Relaxed crystal structures

KAlH4P4O14 (P-1), relaxed in r2SCAN+rVV10:
{"group": "P-1", "cell": {"a": 4.849, "b": 7.377, "c": 7.648, "alpha": 82.54, "beta": 84.25, "gamma": 74.64}, "sites": [["K", "1a", 0, 0, 0], ["Al", "1c", 0, 0.5, 0], ["H", "2i", 0.1223, 0.7878, 0.4156], ["H", "2i", 0.3093, 0.9965, 0.6161], ["P", "2i", 0.3156, 0.2368, 0.3175], ["P", "2i", 0.4214, 0.6085, 0.2294], ["O", "2i", 0.1666, 0.2779, 0.1478], ["O", "2i", 0.1638, 0.1614, 0.4795], ["O", "2i", 0.2483, 0.629, 0.0709], ["O", "2i", 0.2644, 0.411, 0.813], ["O", "2i", 0.3054, 0.7807, 0.3364], ["O", "2i", 0.3696, 0.4319, 0.3606], ["O", "2i", 0.3818, 0.8982, 0.7174]]}

KOsO4 (I41/a), relaxed in r2SCAN+rVV10:
{"group": "I4_1/a", "origin": 2, "cell": {"a": 5.656, "c": 12.258}, "sites": [["K", "4b", 0, 0.25, 0.625], ["Os", "4a", 0, 0.25, 0.125], ["O", "16f", 0.1347, 0.0232, 0.1983]]}

K2RuO4 (Pnma), relaxed in r2SCAN+rVV10:
{"group": "Pnma", "cell": {"a": 7.689, "b": 5.962, "c": 10.554}, "sites": [["K", "4c", 0.6485, 0.25, 0.427], ["K", "4c", 0.9963, 0.25, 0.7051], ["Ru", "4c", 0.2118, 0.25, 0.4219], ["O", "4c", 0.9837, 0.25, 0.4308], ["O", "4c", 0.3133, 0.25, 0.5737], ["O", "8d", 0.2936, 0.01, 0.3432]]}

K2RuTaO6 (Fm-3m), relaxed in r2SCAN+rVV10:
{"group": "Fm-3m", "cell": {"a": 7.851}, "sites": [["K", "8c", 0.25, 0.25, 0.25], ["Ru", "4a", 0, 0, 0], ["Ta", "4b", 0.5, 0.5, 0.5], ["O", "24e", 0.2478, 0, 0]]}

K4Ru2TaNbO12 (P4/mmm), relaxed in r2SCAN+rVV10:
{"group": "P4/mmm", "cell": {"a": 5.555, "c": 7.847}, "sites": [["K", "4i", 0, 0.5, 0.2504], ["Ru", "1a", 0, 0, 0], ["Ru", "1d", 0.5, 0.5, 0.5], ["Ta", "1c", 0.5, 0.5, 0], ["Nb", "1b", 0, 0, 0.5], ["O", "4j", 0.2478, 0.2478, 0], ["O", "4k", 0.2526, 0.2526, 0.5], ["O", "2g", 0, 0, 0.2474], ["O", "2h", 0.5, 0.5, 0.2522]]}

K4Os2TaNbO12 (I41/amd), relaxed in r2SCAN+rVV10:
{"group": "I4_1/amd", "origin": 1, "cell": {"a": 7.864, "c": 15.734}, "sites": [["K", "16f", 0.2505, 0.25, 0.125], ["Os", "8e", 0, 0, 0.25], ["Ta", "4a", 0, 0, 0], ["Nb", "4b", 0, 0, 0.5], ["O", "8e", 0, 0, 0.1259], ["O", "8e", 0, 0, 0.3736], ["O", "16h", 0, 0.2521, 0.0003], ["O", "16h", 0, 0.2527, 0.5002]]}

K4Os2TaNbO12 (I41/amd), relaxed in HSE06+D3:
{"group": "I4_1/amd", "origin": 1, "cell": {"a": 7.815, "c": 15.636}, "sites": [["K", "16f", 0.2505, 0.25, 0.125], ["Os", "8e", 0, 0, 0.2501], ["Ta", "4a", 0, 0, 0], ["Nb", "4b", 0, 0, 0.5], ["O", "8e", 0, 0, 0.1261], ["O", "8e", 0, 0, 0.374], ["O", "16h", 0, 0.2522, 0.0002], ["O", "16h", 0, 0.2521, 0.5002]]}

KSrNbTcO6 (F-43m), relaxed in r2SCAN+rVV10:
{"group": "F-43m", "cell": {"a": 7.935}, "sites": [["K", "4c", 0.25, 0.25, 0.25], ["Sr", "4d", 0.75, 0.75, 0.75], ["Tc", "4a", 0, 0, 0], ["Nb", "4b", 0.5, 0.5, 0.5], ["O", "24f", 0.2506, 0, 0]]}

K2WTcO6 (Fm-3m), relaxed in r2SCAN+rVV10:
{"group": "Fm-3m", "cell": {"a": 7.824}, "sites": [["K", "8c", 0.25, 0.25, 0.25], ["Tc", "4a", 0, 0, 0], ["W", "4b", 0.5, 0.5, 0.5], ["O", "24e", 0.2543, 0, 0]]}

K4WMoTc2O12 (I41/amd), relaxed in r2SCAN+rVV10:
{"group": "I4_1/amd", "origin": 1, "cell": {"a": 7.814, "c": 15.63}, "sites": [["K", "16f", 0.2507, 0.25, 0.125], ["Tc", "8e", 0, 0, 0.2505], ["W", "4a", 0, 0, 0], ["Mo", "4b", 0, 0, 0.5], ["O", "8e", 0, 0, 0.1229], ["O", "8e", 0, 0, 0.3768], ["O", "16h", 0, 0.2458, -0.0003], ["O", "16h", 0, 0.2469, 0.4996]]}

K3NaW2Tc2O12 (I-42d), relaxed in r2SCAN+rVV10:
{"group": "I-42d", "cell": {"a": 7.798, "c": 15.607}, "sites": [["Na", "4a", 0, 0, 0], ["K", "4b", 0, 0, 0.5], ["K", "8c", 0, 0, 0.2505], ["Tc", "8d", 0.2496, 0.25, 0.125], ["W", "8d", 0.7522, 0.25, 0.125], ["O", "8d", 0.5055, 0.25, 0.125], ["O", "8d", 0.9973, 0.25, 0.125], ["O", "16e", 0.2473, 0.5041, 0.1252], ["O", "16e", 0.248, 0.2533, 0.2521]]}

KLaMnWO6 (P21/m), relaxed in r2SCAN+rVV10:
{"group": "P2_1/m", "cell": {"a": 5.65, "b": 5.6, "c": 8.074, "beta": 90.34}, "sites": [["K", "2e", 0.739, 0.25, -0.0012], ["La", "2e", 0.7435, 0.25, 0.4983], ["Mn", "2e", 0.2426, 0.25, 0.2424], ["W", "2e", 0.2538, 0.25, 0.7548], ["O", "2e", 0.3174, 0.25, 0.5043], ["O", "2e", 0.205, 0.25, 0.9796], ["O", "4f", 0.5171, 0.5072, 0.2455], ["O", "4f", 0.9881, 0.5137, 0.3029]]}

K3NaW2Tc2O12 (P63/mmc), relaxed in r2SCAN+rVV10:
{"group": "P6_3/mmc", "cell": {"a": 5.573, "c": 18.407}, "sites": [["Na", "2a", 0, 0, 0], ["K", "4f", "1/3", "2/3", 0.1367], ["K", "2d", "1/3", "2/3", 0.75], ["W", "4f", "1/3", "2/3", 0.562], ["Tc", "4e", 0, 0, 0.1818], ["O", "6g", 0.5, 0, 0], ["O", "12k", 0.8296, 0.6592, 0.1173], ["O", "6h", 0.1554, 0.3108, 0.25]]}

K3NaW2Tc2O12 (R-3m), relaxed in r2SCAN+rVV10:
{"group": "R-3m", "cell": {"a": 5.515, "c": 27.142}, "sites": [["Na", "3a", 0, 0, 0], ["K", "3b", 0, 0, 0.5], ["K", "6c", 0, 0, 0.2489], ["Tc", "6c", 0, 0, 0.1272], ["W", "6c", 0, 0, 0.3767], ["O", "9e", 0.5, 0, 0], ["O", "9d", 0.5, 0, 0.5], ["O", "18h", 0.4973, 0.5027, 0.2526]]}

K3NaW2Tc2O12 (I-4m2), relaxed in r2SCAN+rVV10:
{"group": "I-4m2", "cell": {"a": 5.518, "c": 15.568}, "sites": [["Na", "2c", 0, 0.5, 0.25], ["K", "2d", 0, 0.5, 0.75], ["K", "4f", 0, 0.5, -0.0001], ["Tc", "4e", 0, 0, 0.1229], ["W", "4e", 0, 0, 0.3723], ["O", "2a", 0, 0, 0], ["O", "2b", 0, 0, 0.5], ["O", "4e", 0, 0, 0.251], ["O", "16j", 0.2536, 0.2565, 0.126]]}
